Relaxed surfaces of HfY (P4/nmm)

Miller indices refer to the conventional cell with roughly a = 3.3 Å, c = 9.8 Å. A slab's termination, or an adsorbate's site, needn't be the most stable one. Unless it was free, the lattice is the bulk crystal's, which may come from another functional.

A (001) slab (4 Hf and 4 Y atoms), relaxed in r2SCAN+D4:
8
Lattice="3.2323 0 0 0 3.2323 0 0 0 32.9547" pbc="T T F"
Y 2.424 2.424 7.878
Hf 0.808 0.808 10.253
Hf 2.424 2.424 12.37
Y 0.808 0.808 14.944
Y 2.424 2.424 18.011
Hf 0.808 0.808 20.585
Hf 2.424 2.424 22.701
Y 0.808 0.808 25.077
